Relaxed structures: Pm-3m YZn(110) on Pnnm PtO2(010)

3 cells of YZn(110) on 4 of PtO2(010), with [1-11] along [001]; the film is strained by +3.5% and +2.5% in the plane and −2.1% along its normal. The learned potential PET-MAD placed the film on the substrate, for up to three pairs of terminations. DFT then relaxed up to 6 Å on each side of the interface, with the rest of the substrate held and the rest of the film rigid, and the same atoms of each slab alone.

The interface (80 O, 40 Pt, 15 Y and 15 Zn atoms), relaxed in r2SCAN+rVV10:
150
Lattice="6.3087 0 0 0 9.0028 0 0 0 48" pbc="T T F"
O 3.153 2.664 7.131
O 6.307 2.664 7.131
O 3.153 7.165 7.131
O 6.307 7.165 7.131
Pt 1.575 2.214 8.22
Pt 4.729 2.214 8.22
Pt 1.575 6.716 8.22
Pt 4.729 6.716 8.22
O 3.152 1.612 9.303
O 6.306 1.612 9.303
O 1.575 3.913 9.268
O 4.73 3.913 9.268
O 3.152 6.113 9.303
O 6.306 6.113 9.303
O 1.575 8.415 9.268
O 4.73 8.415 9.268
Pt 3.152 0.003 10.434
Pt 6.307 0.003 10.434
Pt 3.152 4.504 10.434
Pt 6.307 4.504 10.434
O 1.576 0.632 11.516
O 4.73 0.632 11.516
O 1.576 5.134 11.516
O 4.73 5.134 11.516
O 0 2.891 11.602
O 3.154 2.891 11.602
O 0 7.392 11.602
O 3.154 7.392 11.602
Pt 1.577 2.251 12.679
Pt 4.731 2.251 12.679
Pt 1.577 6.752 12.679
Pt 4.731 6.752 12.679
O 0 1.621 13.764
O 3.154 1.621 13.764
O 0 6.123 13.764
O 3.154 6.123 13.764
O 1.577 3.872 13.857
O 4.731 3.872 13.857
O 1.577 8.374 13.857
O 4.731 8.374 13.857
Pt 0 0 14.942
Pt 3.154 0 14.942
Pt 0 4.501 14.942
Pt 3.154 4.501 14.942
O 1.577 0.629 16.026
O 4.731 0.629 16.026
O 1.577 5.131 16.026
O 4.731 5.131 16.026
O 0 2.88 16.12
O 3.154 2.88 16.12
O 0 7.381 16.12
O 3.154 7.381 16.12
Pt 1.577 2.251 17.204
Pt 4.731 2.251 17.204
Pt 1.577 6.752 17.204
Pt 4.731 6.752 17.204
O 0 1.621 18.289
O 3.154 1.621 18.289
O 0 6.123 18.289
O 3.154 6.123 18.289
O 1.577 3.872 18.382
O 4.731 3.872 18.382
O 1.577 8.374 18.382
O 4.731 8.374 18.382
Pt 0 0 19.467
Pt 3.154 0 19.467
Pt 0 4.501 19.467
Pt 3.154 4.501 19.467
O 1.577 0.629 20.551
O 4.731 0.629 20.551
O 0 2.88 20.644
O 3.154 2.88 20.644
O 1.577 5.131 20.551
O 4.731 5.131 20.551
O 0 7.381 20.644
O 3.154 7.381 20.644
Pt 1.577 2.251 21.729
Pt 4.731 2.251 21.729
Pt 1.577 6.752 21.729
Pt 4.731 6.752 21.729
O 0 1.621 22.814
O 3.154 1.621 22.814
O 0 6.123 22.814
O 3.154 6.123 22.814
O 1.577 3.872 22.907
O 4.731 3.872 22.907
O 1.577 8.374 22.907
O 4.731 8.374 22.907
Pt 0.008 0.001 23.983
Pt 3.16 0.002 23.986
Pt 3.157 4.502 23.979
Pt 6.302 4.509 23.974
O 1.574 0.667 25.032
O 4.743 0.667 25.011
O 4.736 5.13 25.045
O 1.576 5.154 25.009
O 3.146 2.964 25.225
O 6.278 2.954 25.213
O 0.055 7.43 25.228
O 3.201 7.415 25.233
Pt 4.726 2.219 26.245
Pt 1.538 2.265 26.221
Pt 4.794 6.704 26.25
Pt 1.643 6.674 26.257
O 3.1 1.343 27.068
O 0.011 1.416 27.136
O 3.199 5.749 27.086
O 0.045 5.878 27.202
O 4.951 8.185 27.566
O 4.597 3.366 27.93
O 1.416 3.428 27.977
O 1.77 7.694 28
Pt 3.453 8.566 28.75
Pt 0.205 8.714 28.746
Y 5.995 4.628 28.874
Pt 2.658 4.768 28.898
Y 3.094 2.178 29.05
O 4.919 0.753 29.567
O 4.094 5.823 29.808
O 1.859 0.267 29.923
Y 1.965 6.939 30.313
Pt 1.608 3.509 31.209
O 0.284 5.837 31.204
Zn 5.168 8.907 31.256
Zn 4.714 6.364 31.545
Zn 1.523 1.02 31.753
Y 0.968 5.328 33.19
Y 5.603 2.283 33.33
Zn 2.476 2.634 33.435
Zn 0.28 8.378 33.39
Zn 4.02 5.25 33.627
Y 3.46 8.226 33.601
Y 1.404 0.708 35.918
Zn 4.559 0.708 35.918
Zn 0.353 3.709 35.918
Y 3.507 3.709 35.918
Zn 2.456 6.71 35.918
Y 5.61 6.71 35.918
Zn 2.459 2.209 38.392
Y 5.614 2.212 38.359
Y 1.409 5.213 38.359
Zn 4.562 5.21 38.392
Zn 0.357 8.211 38.392
Y 3.511 8.214 38.359
Y 1.406 0.703 40.766
Zn 4.564 0.704 40.757
Zn 0.358 3.705 40.757
Y 3.509 3.704 40.766
Zn 2.461 6.706 40.757
Y 5.612 6.705 40.766

The strained slab of Pm-3m YZn(110) alone (15 Y and 15 Zn atoms), relaxed in r2SCAN+rVV10:
30
Lattice="6.3087 0 0 0 9.0028 0 0 0 23.04" pbc="T T F"
Zn 0.942 2.937 6.683
Y 4.095 2.938 6.672
Zn 3.045 5.938 6.683
Y 6.197 5.939 6.672
Y 1.992 8.94 6.672
Zn 5.148 8.939 6.683
Zn 3.044 1.44 9.046
Zn 5.147 4.441 9.046
Zn 0.942 7.442 9.046
Y 6.194 1.437 9.081
Y 1.989 4.438 9.081
Y 4.091 7.439 9.081
Zn 0.936 2.94 11.52
Y 4.091 2.94 11.52
Zn 3.039 5.941 11.52
Y 6.193 5.941 11.52
Y 1.988 8.942 11.52
Zn 5.142 8.942 11.52
Zn 3.043 1.44 13.994
Y 6.198 1.443 13.961
Y 1.992 4.444 13.961
Zn 5.146 4.441 13.994
Zn 0.94 7.442 13.994
Y 4.095 7.445 13.961
Zn 0.942 2.936 16.358
Y 4.093 2.935 16.368
Zn 3.045 5.937 16.358
Y 6.196 5.936 16.368
Y 1.99 8.937 16.368
Zn 5.148 8.938 16.358
